Relaxed structures: amorphous Zn31Al30In26Ga13 oxide

A learned potential made each cell by melting and quenching, and DFT then relaxed it at 0 K.

A cell of the glass, with its volume free (Al13Ga6In11O58Zn13), relaxed in r2SCAN+rVV10:
101
Lattice="10.7462 0 0 0 10.7462 0 0 0 10.7462" pbc="T T T"
In 3.566 8.466 0.017
O 6.569 1.571 0.099
In 8.846 5.755 0.489
Zn 6.355 7.49 0.747
O 2.178 4.321 0.901
O 0.525 7.75 0.87
O 10.573 10.238 0.95
In 4.568 1.324 1.03
Ga 8.886 9.302 1.142
O 9.429 1.919 1.22
Al 4.028 5.117 1.223
Al 7.735 1.407 1.433
O 4.946 3.421 1.366
O 3.32 6.792 1.412
O 8.23 7.505 1.438
O 7.966 4.22 1.515
O 2.659 9.508 1.584
O 5.695 5.76 1.768
O 7.731 10.487 1.961
O 2.709 1.628 2.08
In 1.431 6.163 2.06
Al 0.866 9.099 2.092
Al 2.225 3.266 2.362
Ga 6.364 3.94 2.439
O 10.115 5.66 2.372
Zn 10.679 1.003 2.492
O 5.586 8.27 2.531
In 9.504 3.604 2.744
O 4.766 0.307 2.76
Al 2.961 0.017 2.906
O 7.131 2.203 2.929
O 9.816 8.832 2.986
O 0.66 2.918 3.073
O 3.114 4.635 3.077
Zn 3.594 8.081 3.14
Zn 6.28 9.979 3.212
Al 5.891 6.642 3.303
Ga 9.157 7.127 3.295
O 1.147 10.528 3.284
O 1.541 7.805 3.384
O 6.08 4.739 4.105
O 7.443 6.983 4.092
O 9.573 1.323 4.229
O 3.291 9.769 4.381
Zn 9.363 10.107 4.411
O 4.557 6.82 4.507
Al 7.807 1.849 4.572
O 8.655 3.526 4.701
Zn 4.126 4.84 4.707
O 7.524 10.688 4.791
Zn 1.506 9.106 4.889
Zn 0.334 2.253 5.032
O 9.701 6.45 5.047
In 7.808 5.24 5.359
O 1.176 4.063 5.526
O 10.641 9.706 5.812
O 6.551 1.883 5.972
O 3.925 3.465 6.046
Ga 0.193 5.469 6.017
Zn 3.784 10.469 6.098
In 5.617 7.621 6.153
O 5.518 9.602 6.152
Al 6.727 0.085 6.399
O 1.545 1.645 6.444
Zn 10.159 8.041 6.626
Al 2.275 3.276 6.683
O 1.05 6.931 6.721
Al 5.232 2.64 6.933
O 6.765 6.068 6.942
O 2.429 9.346 6.967
O 9.645 4.913 7.297
O 4.344 1.123 7.422
O 4.138 6.797 7.367
O 8.377 8.328 7.364
In 0.804 10.659 7.503
Ga 2.526 7.604 7.61
O 7.326 10.655 8.003
O 5.746 3.684 8.233
O 2.081 4.127 8.206
In 8.485 6.454 8.241
O 9.818 0.518 8.531
Al 8.822 9.716 8.568
Zn 0.058 4.276 8.725
O 10.454 8.754 8.743
In 5.333 5.811 8.811
Ga 3.497 0.741 9.036
O 1.79 0.225 9.324
O 2.166 7.609 9.419
O 10.24 6.101 9.697
O 7.323 5.787 9.782
Zn 6.474 10.499 9.751
Al 2.499 3.729 9.923
Al 0.461 7.65 9.865
O 5.301 7.691 9.944
O 3.631 2.306 10.016
O 0.701 3.029 10.007
Zn 5.583 3.208 10.06
O 4.04 4.883 10.147
O 8.102 9.434 10.182
O 4.554 10.438 10.19
In 0.033 1.103 10.286

A cell of the glass, with its volume free (Al12Ga5In11O55Zn13), relaxed in r2SCAN+rVV10:
96
Lattice="10.6305 0 0 0 10.6305 0 0 0 10.6305" pbc="T T T"
O 5.867 4.11 0.2
Ga 1.462 1.353 0.257
O 9.55 6.292 0.428
O 3.614 7.088 0.598
O 8.489 3.674 0.771
O 2.943 2.465 0.901
O 0.235 2.721 0.953
Al 5.339 7.058 0.976
O 9.082 9.459 0.969
O 1.38 5.436 1.198
Zn 10.148 7.92 1.157
Zn 4.536 0.694 1.374
Zn 7.272 9.687 1.458
O 3.332 9.615 1.569
Al 6.941 4.486 1.667
Ga 9.88 4.901 1.675
O 6.579 0.789 1.822
O 5.881 8.486 1.829
O 1.025 0.473 1.922
Zn 8.036 2.016 1.922
Zn 2.208 3.921 2.001
O 5.682 5.771 2.096
Zn 2.316 6.797 2.236
O 1.003 8.202 2.262
Al 1.825 9.701 2.515
O 8.276 5.305 2.686
O 6.681 3.317 3.008
In 0.335 2.067 3.067
O 0.271 4.193 3.14
O 4.369 0.502 3.419
O 3.522 4.501 3.402
In 4.664 9.058 3.4
O 9.055 1.726 3.593
Al 4.763 5.74 3.592
Zn 5.877 1.668 3.726
O 3.634 7.151 3.677
O 2.034 2.285 4.239
O 2.325 9.644 4.228
Ga 7.645 4.536 4.285
Al 3.141 3.531 4.792
O 6.022 5.462 4.807
Zn 0.179 4.731 4.976
O 0.523 6.69 5.033
O 6.9 0.673 5.078
O 5.695 8.481 5.119
In 3.148 0.741 5.223
Al 8.398 1.591 5.231
O 4.545 2.55 5.236
In 2.032 7.96 5.404
O 8.824 5.511 5.477
Zn 7.494 9.63 5.61
O 7.663 3.18 5.671
O 8.477 8.099 5.877
Al 9.749 6.942 6.065
O 2.585 4.495 6.161
O 10.527 3.409 6.324
In 6.935 6.643 6.298
O 9.223 0.593 6.363
Al 4.789 8.605 6.649
O 3.547 7.303 6.739
O 4.208 10.238 6.657
In 5.775 3.038 6.813
O 2.065 1.34 7.001
O 1.241 9.169 6.959
Zn 8.86 3.925 7.257
Ga 3.583 5.527 7.333
In 0.253 0.428 7.471
O 5.378 5.135 7.472
O 6.194 8.143 7.573
O 10.467 6.925 7.71
In 1.391 3.324 7.761
O 8.052 5.744 7.949
O 4.113 2.565 8.077
O 7.115 2.982 8.417
Al 0.583 8.367 8.37
In 3.681 0.489 8.475
O 2.744 4.789 8.89
O 10.093 9.624 8.896
O 10.031 4.075 8.98
O 0.562 1.857 9.199
In 6.654 5.052 9.202
Zn 9.643 5.96 9.188
Al 6.101 8.559 9.252
O 4.429 9.123 9.275
Zn 6.834 1.441 9.69
O 1.57 7.87 9.723
O 7.193 9.848 9.671
O 2.262 10.581 9.916
In 4.183 3.195 10.038
Al 8.896 10.175 10.013
O 6.258 7.008 10.116
O 4.989 1.196 10.167
O 8.735 1.303 10.185
Al 9.758 2.779 10.169
Zn 2.105 6.068 10.18
Ga 3.02 8.861 10.47

A cell of the glass, with its volume free (Al13Ga6In11O58Zn13), relaxed in r2SCAN+rVV10:
101
Lattice="10.6103 0 0 0 10.6103 0 0 0 10.6103" pbc="T T T"
O 4.536 9.084 0.197
O 4.113 1.746 0.31
O 6.586 3.666 0.369
O 0.405 5.55 0.504
Al 2.407 1.385 0.567
O 8.273 5.665 0.607
O 10.275 10.363 0.554
Al 8.925 9.282 0.826
O 1.441 2.796 0.94
Zn 4.879 7.364 1.104
Zn 5 0.118 1.153
In 1.257 8.965 1.225
In 4.724 3.748 1.306
O 9.877 7.812 1.255
O 8.714 2.539 1.423
Al 7.991 4.21 1.599
O 2.378 0.06 1.698
O 8.052 10.02 2.117
O 4.455 5.726 2.296
O 2.02 7.354 2.296
In 0.218 3.094 2.538
In 0.115 6.267 2.596
Zn 8.433 1.169 2.812
O 9.439 4.664 2.804
O 5.775 7.92 2.855
O 5.3 0.001 3.003
O 4.153 2.81 3.036
O 6.869 4.357 2.988
Al 2.906 6.042 3.029
O 1.745 4.718 3.094
Ga 6.757 9.507 3.325
Zn 6.062 6.026 3.527
Zn 2 0.197 3.627
O 0.644 9.317 3.604
O 9.561 2.261 3.971
O 1.386 1.963 4.098
In 5.486 1.75 4.174
Zn 2.755 3.317 4.251
Zn 4.506 8.383 4.311
O 7.347 0.812 4.523
O 0.256 6.977 4.505
In 8.198 3.817 4.582
O 3.066 6.868 4.646
O 7.792 8.697 4.617
Al 1.679 8.176 4.695
Zn 9.628 9.283 4.709
O 2.982 9.58 4.802
Al 0.034 1.934 5.419
O 5.604 6.452 5.386
O 6.354 3.243 5.544
O 8.463 5.653 5.47
O 10.389 0.225 5.8
O 4.363 1.44 5.904
O 3.12 4.226 5.895
Al 9.905 6.552 5.893
O 5.254 9.3 5.877
Ga 3.997 5.867 6.121
O 9.137 2.732 6.328
Ga 6.977 8.825 6.268
Al 3.897 10.384 6.37
O 1.376 8.315 6.49
In 7.656 1.303 6.626
O 9.405 8.094 6.573
O 1.037 2.79 6.664
O 0.296 5.487 6.884
In 6.991 5.742 6.928
Al 0.733 9.901 6.93
Ga 5.047 3.032 6.958
Al 1.75 4.444 7.099
O 2.305 0.019 7.2
O 5.169 4.908 7.512
O 7.745 10.043 7.476
O 2.807 6.004 7.694
O 7.052 7.693 7.771
Zn 2.199 1.821 7.935
O 6.408 2.158 8.053
In 9.771 3.65 8.112
Al 8.892 8.638 8.247
In 1.151 7.191 8.26
O 4.606 10.286 8.291
O 3.862 2.609 8.369
O 8.092 4.789 8.427
O 10.363 9.833 8.399
O 1.171 4.017 8.806
O 9.83 7.178 9.006
Zn 4.202 5.603 9.1
Ga 5.091 1.388 9.189
O 9.437 1.861 9.237
Zn 3.073 9.648 9.304
In 6.111 8.992 9.355
Al 10.519 0.512 9.606
O 1.677 0.839 9.66
Zn 6.906 5.318 9.862
O 1.89 8.306 9.871
O 8.123 8.863 9.95
O 5.569 6.722 9.97
O 6.396 0.539 10.307
Zn 7.746 1.964 10.32
Ga 1.653 4.354 10.533
O 3.415 4.741 10.606
Al 9.634 6.526 10.595

A cell of the glass, with its volume free (Al12Ga5In11O55Zn13), relaxed in r2SCAN+rVV10:
96
Lattice="10.455 0 0 0 10.455 0 0 0 10.455" pbc="T T T"
Al 4.531 6.9 0.017
O 1.979 10.074 -0.001
O 0.402 4.669 0.131
O 0.344 7.692 0.143
O 3.953 2.076 0.295
O 3.019 7.807 0.315
In 8.14 1.03 0.554
O 8.08 8.401 0.677
Ga 7.298 4.082 0.87
O 3.367 5.354 0.911
O 9.946 10.452 0.916
Al 0.979 1.041 0.984
Al 9.749 8.735 1.188
Al 5.401 2.005 1.305
O 5.633 6.591 1.416
O 8.561 5.504 1.458
Zn 1.763 6.54 1.464
O 6.492 0.48 1.627
O 8.501 2.96 1.83
O 5.696 3.798 1.844
In 3.082 9.388 1.786
Ga 10.111 4.165 1.861
O 0.551 2.538 2.012
Ga 4.688 5.234 2.31
O 1.891 0.448 2.418
In 7.486 7.263 2.38
O 9.52 7.907 2.683
O 4.749 1.424 2.947
O 1.944 7.933 2.898
O 0.767 5.347 3.01
O 4.632 9.138 3.179
Al 5.962 10.413 3.263
Zn 8.161 2.087 3.506
O 2.587 3.274 3.734
O 7.249 9.058 3.697
In 1.022 1.625 3.845
O 3.7 5.741 3.781
O 9.479 0.752 3.956
Al 4.111 2.527 4.129
O 6.873 6.176 4.088
In 0.276 7.343 4.167
Al 2.065 4.906 4.252
In 3.382 7.932 4.481
O 6.883 0.863 4.596
O 5.344 3.692 4.585
O 8.382 3.488 4.914
Al 8.503 10.041 4.957
Zn 6.488 7.912 5.114
Al 7.824 5.143 5.168
Zn 5.154 5.401 5.342
O 1.911 6.59 5.38
O 10.08 8.925 5.427
O 9.298 6.118 5.516
O 2.77 9.564 5.603
O 3.84 1.822 5.695
Zn 6.423 2.569 5.67
O 1.347 4.258 5.823
O 0.861 1.515 5.911
O 4.813 7.245 5.926
Zn 9.473 2.22 6.089
O 7.576 8.89 6.341
Al 3.738 0.289 6.463
Zn 1.063 10.029 6.466
O 8.741 0.537 6.621
Ga 10.254 4.92 6.585
O 6.763 5.131 6.561
Zn 2.259 2.619 6.839
In 9.324 7.898 7.132
O 5.176 9.95 7.089
Ga 6.952 0.144 7.303
O 6.494 1.951 7.422
O 9.541 3.571 7.534
In 2.258 5.953 7.465
O 2.637 0.729 7.743
O 0.108 6.229 7.938
In 4.596 8.107 7.851
O 2.548 7.878 8.17
O 0.272 9.223 8.25
O 2.444 4.061 8.271
Zn 6.539 5.659 8.355
Zn 9.57 0.261 8.47
Zn 7.556 2.89 8.653
O 7.986 7.251 8.69
O 4.696 6.109 8.828
O 7.62 10.111 9.021
Zn 0.044 3.195 9.187
O 9.131 1.848 9.384
Zn 3.074 0.972 9.501
O 7.728 4.678 9.548
Al 1.583 8.581 9.53
Al 7.205 8.554 9.66
O 5.484 8.351 9.762
In 9.396 6.076 9.9
O 1.389 2.092 10.021
O 6.637 2.452 10.447
In 2.673 3.715 10.355

A cell of the glass, with its volume free (Al13Ga6In11O58Zn13), relaxed in r2SCAN+rVV10:
101
Lattice="10.7046 0 0 0 10.7046 0 0 0 10.7046" pbc="T T T"
O 5.614 7.322 0.069
O 8.55 7.379 0.113
Al 7.067 6.419 0.168
O 10.295 9.707 0.319
In 10.224 3.034 0.382
O 4.549 3.938 0.448
Al 4.681 8.738 0.421
Al 8.662 9.108 0.398
O 2.992 8.253 0.614
Zn 6.432 3.938 0.826
O 3.467 1.254 1.039
O 2.401 5.747 1.028
Zn 10.155 6.572 1.002
O 8.903 1.624 1.19
O 1.013 1.775 1.296
O 6.312 2.102 1.444
O 10.124 4.726 1.487
O 7.271 5.426 1.623
O 5.45 9.689 1.674
Ga 3.635 4.641 1.853
Ga 2.05 7.351 1.981
In 10.344 0.189 2.098
O 8.451 9.529 2.121
Zn 5.087 0.826 2.254
O 0.271 7.571 2.481
Al 2.386 1.488 2.602
O 2.703 3.311 2.738
O 1.618 10.509 2.746
Al 6.814 9.458 2.778
Zn 7.756 1.975 2.866
Zn 9.342 4.65 3.159
O 4.653 5.448 3.163
O 3.08 7.532 3.5
In 6.682 5.827 3.603
O 6.581 7.933 3.558
O 6.7 0.285 3.731
O 3.832 0.918 3.741
O 9.497 1.334 3.942
O 7.621 3.744 3.959
Zn 9.799 7.902 4.026
In 3.022 9.56 3.987
Al 1.984 3.635 4.287
O 8.788 6.19 4.274
O 0.268 4.132 4.381
O 1.464 1.943 4.519
Al 3.833 6.274 4.616
Zn 8.264 0.26 5.096
Al 10.449 2.378 5.064
O 3.007 4.737 5.123
O 4.668 9.481 5.285
O 8.392 9.07 5.364
In 5.146 0.773 5.504
O 5.48 6.336 5.532
In 6.288 8.33 5.607
O 1.682 9.505 5.552
Al 7.69 3.405 5.713
O 7.331 1.718 5.949
In 10.07 5.542 5.893
O 0.002 7.565 5.852
Zn 1.593 0.6 6.047
O 2.875 6.89 6.084
O 9.414 3.52 6.171
Al 1.631 8.036 6.462
O 10.686 1.461 6.672
O 5.116 2.419 6.879
Al 2.634 5.219 6.863
O 3.255 0.553 7.037
O 7.013 4.33 7.014
O 2.316 3.387 7.083
In 9.027 8.249 7.168
O 6.393 10.538 7.326
O 0.916 5.386 7.418
O 8.98 6.257 7.617
O 6.721 7.865 7.692
Ga 6.593 1.642 7.843
Ga 3.536 2.228 7.763
In 5.842 5.847 7.78
In 0.426 3.222 7.916
O 1.971 8.26 8.218
O 3.768 5.605 8.287
O 10.054 9.563 8.319
Zn 9.737 0.748 8.397
Zn 3.184 9.888 8.371
Zn 8.144 4.091 8.61
O 8.227 1.971 8.755
Ga 6.322 9.399 8.757
Zn 10.396 6.092 8.903
O 9.934 4.244 9.345
O 0.374 1.821 9.501
O 3.032 2.293 9.522
O 4.664 9.423 9.488
O 5.721 1.733 9.556
O 6.857 5.148 9.64
Ga 0.679 9.064 9.616
In 2.783 6.729 9.793
O 1.943 10.378 9.784
O 0.633 7.173 10.139
O 7.525 9.956 10.064
Al 1.883 1.254 10.466
Zn 7.405 1.204 10.589
Al 4.436 2.268 10.622

A cell of the glass, with its volume free (Al14Ga5In11O59Zn14), relaxed in r2SCAN+rVV10:
103
Lattice="10.7662 0 0 0 10.7662 0 0 0 10.7662" pbc="T T T"
O 7.742 1.599 0.048
In 10.495 4.1 0.229
Zn 9.069 7.097 0.381
O 4.515 10.606 0.36
O 2.925 3.995 0.451
Ga 10.693 10.142 0.529
Zn 7.102 3.448 0.566
O 7.275 6.664 0.641
O 1.743 10.513 0.69
O 6.962 9.915 1.128
O 2.156 6.465 1.254
O 4.936 6.979 1.527
O 10.356 8.449 1.486
Al 7.853 0.794 1.62
O 10.015 5.798 1.726
O 9.536 0.052 1.847
O 0.65 3.217 1.889
Al 2.393 3.227 1.928
Ga 4.683 0.709 2.035
O 5.943 4.06 1.962
Ga 0.644 6.991 2.12
O 3.108 1.646 2.332
Zn 6.748 5.853 2.313
O 8.325 2.486 2.447
In 5.786 8.694 2.379
O 6.285 1.331 2.548
Zn 2.077 10.656 2.654
In 3.54 6.139 2.803
O 4.184 9.92 3.023
Al 9.87 9.511 3.132
Al 6.802 3.105 3.224
O 2.888 4.2 3.341
O 7.158 7.593 3.319
In 10.044 2.907 3.366
Zn 9.155 6.006 3.64
O 0.833 9.626 3.619
O 7.609 4.826 3.808
O 1.603 6.737 3.757
O 9.753 7.825 4.199
O 8.56 10.209 4.19
O 10.747 1.406 4.493
Zn 3.889 2.848 4.498
O 10.294 4.594 4.638
O 4.558 6.445 4.579
O 5.787 3.053 4.69
Zn 3.975 10.141 5.001
In 1.589 5.008 5.109
Zn 6.132 5.168 5.107
In 7.795 8.484 5.067
In 0.93 8.167 5.246
O 3.355 1.129 5.309
Zn 9.1 0.857 5.421
O 8.213 2.753 5.535
Zn 1.365 1.812 5.651
O 5.537 9.179 5.707
O 2.565 3.422 5.93
Al 5.065 7.459 5.932
O 6.778 6.83 6.035
O 2.698 9.072 6.025
Ga 9.434 3.985 6.253
Al 6.598 2.811 6.425
O 0.938 6.381 6.485
O 5.727 4.316 6.897
O 5.648 1.423 7.052
O 0.097 3.184 7.067
O 7.895 8.949 7.139
Zn 6.378 10.316 7.133
O 9.05 0.535 7.268
O 0.405 8.933 7.295
O 1.555 0.848 7.371
In 3.587 1.901 7.357
O 4.414 6.814 7.414
Al 1.916 9.885 7.401
O 8.8 5.218 7.491
In 7.723 7.058 7.926
O 7.63 2.839 8.072
Zn 9.439 9.554 8.135
Al 4.836 5.231 8.162
In 10.405 1.484 8.427
Zn 1.396 3.831 8.388
O 3.455 3.942 8.377
In 0.505 7.022 8.413
O 3.062 9.876 8.741
Al 7.837 4.424 8.773
Zn 3.85 8.082 8.788
O 6.541 5.692 9.002
O 6.484 10.667 9.02
Ga 6.76 1.69 9.237
O 9.374 7.513 9.231
O 3.317 1.65 9.523
O 2.223 7.391 9.481
O 10.292 10.445 9.596
O 0.938 5.278 9.682
O 0.551 2.636 9.783
O 5.567 8.237 9.827
O 5.645 3.064 9.922
O 4.291 5.734 9.926
Al 3.914 3.242 9.986
Al 2.982 0.077 10.215
O 8.565 4.324 10.345
Al 2.533 5.878 10.408
Al 5.979 9.828 10.425
Al 5.724 6.626 10.58
